Relaxed structures from a DFT study of C at the Σ9 (114)[1-10] symmetric tilt grain boundary in fcc Rh

They can include metastable forms and reference structures, such as a clean host or a free molecule. Learned potentials proposed many of the starting structures, and made any amorphous part.

A slab (CRh216, net moment 4.1 μB), relaxed in r2SCAN with the first 32 atoms held:
217
Lattice="10.7498 0 0 5.3749 11.4019 0 0 0 37.09" pbc="T T F"
Rh 3.36 7.096 17.914
Rh 6.048 7.096 17.914
Rh 8.735 7.096 17.914
Rh 11.423 7.096 17.914
Rh 2.017 0.627 18.522
Rh 4.704 0.627 18.522
Rh 7.391 0.627 18.522
Rh 10.079 0.627 18.522
Rh 4.704 5.004 19.015
Rh 7.391 5.004 19.015
Rh 10.079 5.004 19.015
Rh 12.767 5.004 19.015
Rh 4.704 8.548 19.587
Rh 7.391 8.548 19.587
Rh 10.079 8.548 19.587
Rh 12.767 8.548 19.587
Rh 3.36 2.859 19.709
Rh 6.048 2.859 19.709
Rh 8.735 2.859 19.709
Rh 11.423 2.859 19.709
Rh 6.048 10.693 20.263
Rh 8.735 10.693 20.263
Rh 11.423 10.693 20.263
Rh 14.11 10.693 20.263
Rh 3.36 6.315 20.772
Rh 6.048 6.315 20.772
Rh 8.735 6.315 20.772
Rh 11.423 6.315 20.772
Rh 2.017 1.376 21.355
Rh 4.704 1.376 21.355
Rh 7.391 1.376 21.355
Rh 10.079 1.376 21.355
Rh 3.361 5.947 6.499
Rh 6.048 5.947 6.499
Rh 8.736 5.947 6.499
Rh 11.423 5.947 6.499
Rh 3.361 3.238 7.383
Rh 6.048 3.238 7.383
Rh 8.735 3.238 7.383
Rh 11.423 3.238 7.383
Rh 4.704 7.885 7.696
Rh 7.391 7.885 7.696
Rh 10.079 7.885 7.696
Rh 12.766 7.885 7.696
Rh 2.017 0.885 7.955
Rh 4.705 0.885 7.955
Rh 7.392 0.885 7.955
Rh 10.08 0.885 7.955
Rh 4.705 5.325 8.582
Rh 7.392 5.325 8.582
Rh 10.079 5.325 8.582
Rh 12.767 5.325 8.582
Rh 6.048 9.922 8.886
Rh 8.736 9.922 8.886
Rh 11.423 9.922 8.886
Rh 14.111 9.922 8.886
Rh 2.017 2.855 9.573
Rh 4.705 2.855 9.573
Rh 7.392 2.855 9.573
Rh 10.079 2.855 9.573
Rh 6.049 7.319 9.898
Rh 8.736 7.319 9.898
Rh 11.423 7.319 9.898
Rh 14.111 7.319 9.898
Rh 2.017 0.31 10.415
Rh 4.704 0.31 10.415
Rh 7.392 0.31 10.415
Rh 10.079 0.31 10.415
Rh 3.361 4.776 10.811
Rh 6.048 4.776 10.811
Rh 8.736 4.776 10.811
Rh 11.423 4.776 10.811
Rh 4.705 9.212 11.216
Rh 7.393 9.212 11.216
Rh 10.08 9.212 11.216
Rh 12.767 9.212 11.216
Rh 3.361 2.223 11.752
Rh 6.048 2.223 11.752
Rh 8.736 2.223 11.752
Rh 11.423 2.223 11.752
Rh 4.704 6.691 12.119
Rh 7.392 6.691 12.119
Rh 10.079 6.691 12.119
Rh 12.767 6.691 12.119
Rh 6.048 11.081 12.633
Rh 8.736 11.081 12.633
Rh 11.423 11.081 12.633
Rh 14.11 11.081 12.633
Rh 2.017 4.149 13.04
Rh 4.705 4.149 13.04
Rh 7.392 4.149 13.04
Rh 10.079 4.149 13.04
Rh 6.048 8.592 13.503
Rh 8.736 8.592 13.503
Rh 11.423 8.592 13.503
Rh 14.11 8.592 13.503
Rh 2.017 1.558 13.975
Rh 4.704 1.558 13.975
Rh 7.392 1.558 13.975
Rh 10.079 1.558 13.975
Rh 3.36 6.081 14.351
Rh 6.047 6.081 14.351
Rh 8.735 6.081 14.351
Rh 11.422 6.081 14.351
Rh 7.392 10.46 14.943
Rh 10.08 10.46 14.944
Rh 12.767 10.46 14.944
Rh 15.455 10.46 14.944
Rh 3.361 3.476 15.217
Rh 6.048 3.476 15.217
Rh 8.735 3.476 15.217
Rh 11.423 3.476 15.217
Rh 4.704 7.989 15.782
Rh 7.391 7.989 15.782
Rh 10.079 7.989 15.782
Rh 12.766 7.989 15.783
Rh 0.673 0.943 16.234
Rh 3.36 0.943 16.233
Rh 6.048 0.944 16.233
Rh 8.736 0.944 16.234
Rh 4.704 5.369 16.478
Rh 7.391 5.369 16.478
Rh 10.079 5.369 16.478
Rh 12.766 5.369 16.478
Rh 2.017 2.935 17.415
Rh 4.704 2.935 17.415
Rh 7.392 2.935 17.414
Rh 10.079 2.935 17.415
Rh 6.048 9.837 17.381
Rh 8.735 9.837 17.382
Rh 11.422 9.837 17.382
Rh 14.11 9.837 17.382
Rh 2.015 4.138 21.914
Rh 4.701 4.141 21.922
Rh 7.39 4.141 21.922
Rh 10.079 4.141 21.922
Rh 6.047 8.629 21.876
Rh 8.735 8.629 21.876
Rh 11.424 8.629 21.876
Rh 14.109 8.629 21.876
Rh 6.047 11.061 22.809
Rh 8.735 11.062 22.809
Rh 11.422 11.061 22.809
Rh 14.109 11.061 22.809
Rh 4.702 6.653 23.07
Rh 7.391 6.652 23.072
Rh 10.08 6.653 23.07
Rh 12.766 6.651 23.067
Rh 3.36 2.278 23.471
Rh 6.047 2.276 23.473
Rh 8.735 2.276 23.473
Rh 11.423 2.279 23.471
Rh 4.702 9.171 24.078
Rh 7.391 9.171 24.076
Rh 10.08 9.171 24.077
Rh 12.766 9.169 24.08
Rh 3.364 4.753 24.34
Rh 6.05 4.75 24.339
Rh 8.732 4.75 24.339
Rh 11.42 4.752 24.34
Rh 2.016 0.36 24.932
Rh 4.705 0.36 24.934
Rh 7.391 0.362 24.935
Rh 10.077 0.36 24.934
Rh 6.049 7.269 25.339
Rh 8.733 7.269 25.339
Rh 11.421 7.271 25.355
Rh 14.112 7.27 25.355
Rh 2.017 2.868 25.751
Rh 4.707 2.876 25.752
Rh 7.391 2.877 25.751
Rh 10.076 2.875 25.752
Rh 6.046 9.84 26.276
Rh 8.736 9.841 26.276
Rh 11.424 9.839 26.288
Rh 14.107 9.839 26.288
Rh 4.698 5.377 26.624
Rh 7.391 5.371 26.622
Rh 10.084 5.377 26.624
Rh 12.766 5.351 26.591
Rh 0.676 0.965 27.139
Rh 3.357 0.965 27.139
Rh 6.043 0.966 27.144
Rh 8.739 0.966 27.144
Rh 4.731 7.89 27.569
Rh 7.39 7.881 27.573
Rh 10.05 7.89 27.569
Rh 12.765 7.915 27.564
Rh 3.356 3.475 27.987
Rh 6.046 3.47 27.979
Rh 8.736 3.47 27.979
Rh 11.426 3.474 27.986
Rh 7.392 10.469 28.473
Rh 10.08 10.473 28.468
Rh 12.766 10.511 28.481
Rh 15.453 10.474 28.468
Rh 6.049 6.032 28.921
Rh 8.733 6.032 28.92
Rh 3.402 5.987 28.976
Rh 11.38 5.987 28.975
Rh 2.017 1.609 29.42
Rh 4.699 1.625 29.425
Rh 7.393 1.647 29.424
Rh 10.085 1.626 29.425
C 12.766 7.297 29.559
Rh 6.062 8.574 29.729
Rh 8.721 8.573 29.728
Rh 11.357 8.63 29.858
Rh 14.175 8.63 29.856
Rh 2.016 4.047 30.147
Rh 4.729 4.103 30.127
Rh 7.392 4.132 30.112
Rh 10.053 4.103 30.127
Rh 6.045 11.106 30.591
Rh 8.738 11.106 30.591
Rh 11.423 11.15 30.599
Rh 14.11 11.149 30.599

A slab (CRh216, net moment 4.1 μB), relaxed in r2SCAN with the first 32 atoms held:
217
Lattice="10.7498 0 0 5.3749 11.4019 0 0 0 37.09" pbc="T T F"
Rh 3.36 7.096 17.914
Rh 6.048 7.096 17.914
Rh 8.735 7.096 17.914
Rh 11.423 7.096 17.914
Rh 2.017 0.627 18.522
Rh 4.704 0.627 18.522
Rh 7.391 0.627 18.522
Rh 10.079 0.627 18.522
Rh 4.704 5.004 19.015
Rh 7.391 5.004 19.015
Rh 10.079 5.004 19.015
Rh 12.767 5.004 19.015
Rh 4.704 8.548 19.587
Rh 7.391 8.548 19.587
Rh 10.079 8.548 19.587
Rh 12.767 8.548 19.587
Rh 3.36 2.859 19.709
Rh 6.048 2.859 19.709
Rh 8.735 2.859 19.709
Rh 11.423 2.859 19.709
Rh 6.048 10.693 20.263
Rh 8.735 10.693 20.263
Rh 11.423 10.693 20.263
Rh 14.11 10.693 20.263
Rh 3.36 6.315 20.772
Rh 6.048 6.315 20.772
Rh 8.735 6.315 20.772
Rh 11.423 6.315 20.772
Rh 2.017 1.376 21.355
Rh 4.704 1.376 21.355
Rh 7.391 1.376 21.355
Rh 10.079 1.376 21.355
Rh 3.361 5.947 6.499
Rh 6.048 5.947 6.499
Rh 8.736 5.947 6.499
Rh 11.423 5.947 6.499
Rh 3.361 3.238 7.383
Rh 6.048 3.238 7.383
Rh 8.735 3.238 7.383
Rh 11.423 3.238 7.383
Rh 4.704 7.884 7.696
Rh 7.391 7.884 7.696
Rh 10.079 7.884 7.696
Rh 12.766 7.884 7.696
Rh 2.017 0.885 7.955
Rh 4.705 0.885 7.955
Rh 7.392 0.885 7.955
Rh 10.079 0.885 7.955
Rh 4.705 5.326 8.582
Rh 7.392 5.325 8.582
Rh 10.079 5.326 8.582
Rh 12.767 5.326 8.582
Rh 6.048 9.922 8.886
Rh 8.736 9.922 8.886
Rh 11.423 9.922 8.886
Rh 14.111 9.922 8.886
Rh 2.017 2.854 9.573
Rh 4.705 2.854 9.573
Rh 7.392 2.854 9.573
Rh 10.079 2.854 9.573
Rh 6.049 7.318 9.898
Rh 8.736 7.319 9.898
Rh 11.423 7.319 9.898
Rh 14.111 7.319 9.898
Rh 2.017 0.31 10.415
Rh 4.704 0.31 10.415
Rh 7.392 0.31 10.415
Rh 10.079 0.31 10.415
Rh 3.361 4.776 10.811
Rh 6.048 4.776 10.811
Rh 8.736 4.776 10.811
Rh 11.423 4.776 10.811
Rh 4.705 9.212 11.216
Rh 7.393 9.212 11.216
Rh 10.08 9.212 11.216
Rh 12.767 9.212 11.216
Rh 3.361 2.223 11.752
Rh 6.048 2.223 11.752
Rh 8.736 2.223 11.752
Rh 11.423 2.223 11.752
Rh 4.704 6.691 12.119
Rh 7.392 6.691 12.119
Rh 10.079 6.691 12.119
Rh 12.767 6.691 12.119
Rh 6.048 11.081 12.632
Rh 8.736 11.081 12.632
Rh 11.423 11.081 12.632
Rh 14.11 11.081 12.633
Rh 2.017 4.149 13.04
Rh 4.705 4.149 13.04
Rh 7.392 4.149 13.04
Rh 10.079 4.149 13.04
Rh 6.048 8.592 13.503
Rh 8.736 8.592 13.503
Rh 11.423 8.592 13.503
Rh 14.111 8.592 13.503
Rh 2.017 1.558 13.975
Rh 4.704 1.558 13.975
Rh 7.392 1.558 13.975
Rh 10.079 1.558 13.975
Rh 3.36 6.081 14.351
Rh 6.047 6.081 14.351
Rh 8.735 6.081 14.351
Rh 11.422 6.081 14.351
Rh 7.392 10.46 14.943
Rh 10.08 10.46 14.944
Rh 12.767 10.46 14.944
Rh 15.455 10.46 14.944
Rh 3.361 3.476 15.217
Rh 6.048 3.476 15.217
Rh 8.736 3.476 15.217
Rh 11.423 3.476 15.217
Rh 4.704 7.988 15.782
Rh 7.391 7.989 15.782
Rh 10.079 7.988 15.782
Rh 12.766 7.988 15.782
Rh 0.673 0.943 16.234
Rh 3.361 0.943 16.233
Rh 6.048 0.943 16.234
Rh 8.736 0.943 16.234
Rh 4.704 5.369 16.478
Rh 7.391 5.369 16.478
Rh 10.079 5.369 16.479
Rh 12.766 5.369 16.478
Rh 2.017 2.935 17.415
Rh 4.704 2.934 17.415
Rh 7.392 2.935 17.415
Rh 10.079 2.934 17.415
Rh 6.048 9.837 17.382
Rh 8.735 9.837 17.381
Rh 11.422 9.837 17.381
Rh 14.11 9.837 17.382
Rh 2.016 4.137 21.914
Rh 4.703 4.139 21.92
Rh 7.39 4.137 21.911
Rh 10.078 4.138 21.921
Rh 6.047 8.629 21.875
Rh 8.735 8.629 21.875
Rh 11.422 8.629 21.877
Rh 14.11 8.629 21.877
Rh 6.046 11.061 22.809
Rh 8.736 11.061 22.809
Rh 11.424 11.062 22.809
Rh 14.108 11.062 22.809
Rh 7.391 6.65 23.068
Rh 12.766 6.648 23.066
Rh 4.702 6.651 23.069
Rh 10.08 6.651 23.069
Rh 3.361 2.277 23.474
Rh 6.049 2.278 23.473
Rh 8.734 2.278 23.473
Rh 11.421 2.277 23.473
Rh 4.702 9.174 24.081
Rh 7.391 9.172 24.078
Rh 10.08 9.174 24.08
Rh 12.766 9.171 24.078
Rh 3.361 4.752 24.343
Rh 6.049 4.752 24.345
Rh 8.735 4.751 24.345
Rh 11.422 4.752 24.343
Rh 2.017 0.36 24.931
Rh 4.707 0.364 24.934
Rh 7.392 0.359 24.939
Rh 10.076 0.364 24.934
Rh 6.05 7.268 25.336
Rh 8.732 7.268 25.336
Rh 11.422 7.269 25.342
Rh 14.11 7.269 25.343
Rh 2.016 2.865 25.75
Rh 4.708 2.873 25.753
Rh 7.392 2.876 25.751
Rh 10.075 2.873 25.753
Rh 6.048 9.84 26.272
Rh 8.734 9.84 26.273
Rh 11.419 9.837 26.288
Rh 14.113 9.837 26.288
Rh 4.707 5.374 26.623
Rh 7.391 5.377 26.626
Rh 10.075 5.374 26.623
Rh 12.766 5.36 26.616
Rh 0.674 0.961 27.142
Rh 3.359 0.961 27.142
Rh 6.048 0.958 27.162
Rh 8.735 0.958 27.163
Rh 4.696 7.897 27.571
Rh 7.391 7.888 27.568
Rh 10.086 7.897 27.571
Rh 12.765 7.864 27.56
Rh 3.358 3.469 27.979
Rh 6.048 3.47 27.985
Rh 8.735 3.47 27.985
Rh 11.424 3.469 27.98
Rh 12.766 10.47 28.448
Rh 7.392 10.464 28.471
Rh 10.056 10.47 28.476
Rh 15.477 10.47 28.476
Rh 3.357 6.017 28.904
Rh 6.045 6.044 28.919
Rh 8.738 6.043 28.919
Rh 11.426 6.017 28.903
Rh 2.017 1.627 29.428
Rh 4.706 1.632 29.405
Rh 10.079 1.632 29.405
Rh 7.393 1.66 29.442
Rh 6.061 8.576 29.727
Rh 8.723 8.575 29.727
Rh 11.363 8.472 29.816
Rh 14.171 8.472 29.816
Rh 2.016 4.133 30.106
Rh 4.705 4.143 30.106
Rh 10.078 4.143 30.106
Rh 7.392 4.161 30.102
C 12.766 9.729 30.393
Rh 6.048 11.12 30.59
Rh 8.735 11.12 30.59
Rh 11.373 11.132 30.68
Rh 14.159 11.132 30.68

A slab (CRh216, net moment 4.1 μB), relaxed in r2SCAN with the first 32 atoms held:
217
Lattice="10.7498 0 0 5.3749 11.4019 0 0 0 37.09" pbc="T T F"
Rh 3.36 7.096 17.914
Rh 6.048 7.096 17.914
Rh 8.735 7.096 17.914
Rh 11.423 7.096 17.914
Rh 2.017 0.627 18.522
Rh 4.704 0.627 18.522
Rh 7.391 0.627 18.522
Rh 10.079 0.627 18.522
Rh 4.704 5.004 19.015
Rh 7.391 5.004 19.015
Rh 10.079 5.004 19.015
Rh 12.767 5.004 19.015
Rh 4.704 8.548 19.587
Rh 7.391 8.548 19.587
Rh 10.079 8.548 19.587
Rh 12.767 8.548 19.587
Rh 3.36 2.859 19.709
Rh 6.048 2.859 19.709
Rh 8.735 2.859 19.709
Rh 11.423 2.859 19.709
Rh 6.048 10.693 20.263
Rh 8.735 10.693 20.263
Rh 11.423 10.693 20.263
Rh 14.11 10.693 20.263
Rh 3.36 6.315 20.772
Rh 6.048 6.315 20.772
Rh 8.735 6.315 20.772
Rh 11.423 6.315 20.772
Rh 2.017 1.376 21.355
Rh 4.704 1.376 21.355
Rh 7.391 1.376 21.355
Rh 10.079 1.376 21.355
Rh 3.361 5.947 6.499
Rh 6.048 5.947 6.499
Rh 8.736 5.947 6.499
Rh 11.423 5.947 6.499
Rh 3.361 3.238 7.383
Rh 6.048 3.238 7.383
Rh 8.735 3.238 7.383
Rh 11.423 3.238 7.383
Rh 4.704 7.884 7.696
Rh 7.391 7.884 7.696
Rh 10.079 7.884 7.696
Rh 12.766 7.884 7.696
Rh 2.017 0.885 7.955
Rh 4.704 0.885 7.955
Rh 7.392 0.885 7.955
Rh 10.079 0.885 7.955
Rh 4.705 5.325 8.582
Rh 7.392 5.325 8.582
Rh 10.08 5.325 8.582
Rh 12.767 5.325 8.582
Rh 6.048 9.921 8.886
Rh 8.736 9.922 8.886
Rh 11.423 9.922 8.886
Rh 14.111 9.921 8.886
Rh 2.017 2.854 9.573
Rh 4.705 2.854 9.573
Rh 7.392 2.854 9.573
Rh 10.079 2.854 9.573
Rh 6.049 7.318 9.898
Rh 8.736 7.318 9.898
Rh 11.424 7.318 9.898
Rh 14.111 7.318 9.898
Rh 2.017 0.31 10.415
Rh 4.705 0.31 10.415
Rh 7.392 0.31 10.415
Rh 10.079 0.31 10.415
Rh 3.361 4.776 10.811
Rh 6.048 4.776 10.811
Rh 8.736 4.776 10.811
Rh 11.423 4.776 10.811
Rh 4.705 9.212 11.216
Rh 7.393 9.212 11.216
Rh 10.08 9.212 11.216
Rh 12.767 9.212 11.216
Rh 3.361 2.223 11.752
Rh 6.048 2.223 11.752
Rh 8.736 2.223 11.753
Rh 11.423 2.223 11.753
Rh 4.705 6.691 12.119
Rh 7.392 6.691 12.119
Rh 10.079 6.691 12.119
Rh 12.767 6.691 12.119
Rh 6.048 11.081 12.633
Rh 8.736 11.081 12.633
Rh 11.423 11.081 12.632
Rh 14.11 11.081 12.633
Rh 2.017 4.149 13.04
Rh 4.705 4.149 13.04
Rh 7.392 4.149 13.04
Rh 10.079 4.149 13.04
Rh 6.048 8.592 13.503
Rh 8.736 8.592 13.503
Rh 11.423 8.592 13.503
Rh 14.111 8.592 13.503
Rh 2.017 1.558 13.975
Rh 4.704 1.558 13.975
Rh 7.392 1.558 13.975
Rh 10.079 1.558 13.975
Rh 3.36 6.081 14.351
Rh 6.048 6.081 14.351
Rh 8.735 6.081 14.351
Rh 11.422 6.081 14.351
Rh 7.393 10.46 14.944
Rh 10.08 10.46 14.943
Rh 12.767 10.46 14.944
Rh 15.455 10.46 14.944
Rh 3.361 3.476 15.217
Rh 6.048 3.476 15.217
Rh 8.736 3.476 15.217
Rh 11.423 3.476 15.217
Rh 4.704 7.988 15.782
Rh 7.391 7.988 15.782
Rh 10.079 7.988 15.782
Rh 12.766 7.988 15.782
Rh 0.673 0.943 16.234
Rh 3.361 0.943 16.234
Rh 6.048 0.943 16.233
Rh 8.735 0.943 16.234
Rh 4.704 5.369 16.479
Rh 7.391 5.369 16.479
Rh 10.079 5.369 16.479
Rh 12.766 5.369 16.478
Rh 2.017 2.934 17.415
Rh 4.705 2.934 17.415
Rh 7.392 2.935 17.415
Rh 10.079 2.934 17.415
Rh 6.047 9.837 17.383
Rh 8.735 9.837 17.381
Rh 11.422 9.837 17.381
Rh 14.109 9.837 17.381
Rh 2.016 4.138 21.919
Rh 4.703 4.139 21.918
Rh 7.391 4.139 21.919
Rh 10.078 4.138 21.918
Rh 6.048 8.629 21.875
Rh 8.736 8.629 21.875
Rh 11.423 8.628 21.876
Rh 14.109 8.629 21.876
Rh 6.047 11.063 22.811
Rh 8.732 11.063 22.811
Rh 11.422 11.062 22.81
Rh 14.112 11.063 22.811
Rh 4.704 6.649 23.066
Rh 7.391 6.649 23.066
Rh 10.079 6.648 23.067
Rh 12.765 6.648 23.067
Rh 3.36 2.28 23.472
Rh 6.048 2.28 23.474
Rh 8.736 2.28 23.472
Rh 11.422 2.28 23.474
Rh 4.704 9.169 24.075
Rh 7.392 9.169 24.075
Rh 10.077 9.168 24.079
Rh 12.768 9.168 24.079
Rh 3.361 4.75 24.347
Rh 8.735 4.75 24.347
Rh 11.423 4.752 24.349
Rh 6.048 4.753 24.35
Rh 2.021 0.362 24.938
Rh 4.708 0.363 24.93
Rh 7.388 0.363 24.93
Rh 10.074 0.362 24.938
Rh 6.048 7.266 25.342
Rh 8.735 7.264 25.34
Rh 11.422 7.27 25.341
Rh 14.11 7.264 25.34
Rh 2.016 2.877 25.763
Rh 4.704 2.873 25.756
Rh 7.391 2.873 25.756
Rh 10.078 2.877 25.763
Rh 6.048 9.828 26.256
Rh 8.736 9.845 26.266
Rh 11.423 9.841 26.27
Rh 14.109 9.845 26.266
Rh 4.702 5.365 26.631
Rh 7.393 5.365 26.632
Rh 10.076 5.378 26.629
Rh 12.768 5.378 26.629
Rh 0.673 0.99 27.134
Rh 3.38 0.962 27.14
Rh 6.048 0.956 27.145
Rh 8.715 0.961 27.14
Rh 4.708 7.879 27.569
Rh 7.385 7.879 27.569
Rh 10.076 7.893 27.563
Rh 12.767 7.892 27.562
Rh 3.358 3.465 27.991
Rh 6.047 3.458 27.993
Rh 8.736 3.465 27.991
Rh 11.422 3.506 27.999
Rh 7.43 10.415 28.488
Rh 15.415 10.415 28.488
Rh 10.079 10.464 28.476
Rh 12.767 10.463 28.476
Rh 3.364 6.048 28.93
Rh 6.048 6.019 28.927
Rh 8.731 6.048 28.931
Rh 11.423 6.07 28.916
C 0.674 0.4 29.176
Rh 4.718 1.607 29.44
Rh 7.379 1.607 29.44
Rh 2.109 1.698 29.547
Rh 9.988 1.699 29.546
Rh 6.048 8.486 29.745
Rh 8.739 8.561 29.733
Rh 11.423 8.569 29.727
Rh 14.106 8.561 29.733
Rh 4.7 4.142 30.107
Rh 7.395 4.142 30.107
Rh 2.008 4.204 30.119
Rh 10.088 4.204 30.119
Rh 8.801 11.062 30.645
Rh 11.423 11.088 30.604
Rh 14.044 11.062 30.645
Rh 6.048 10.871 30.836
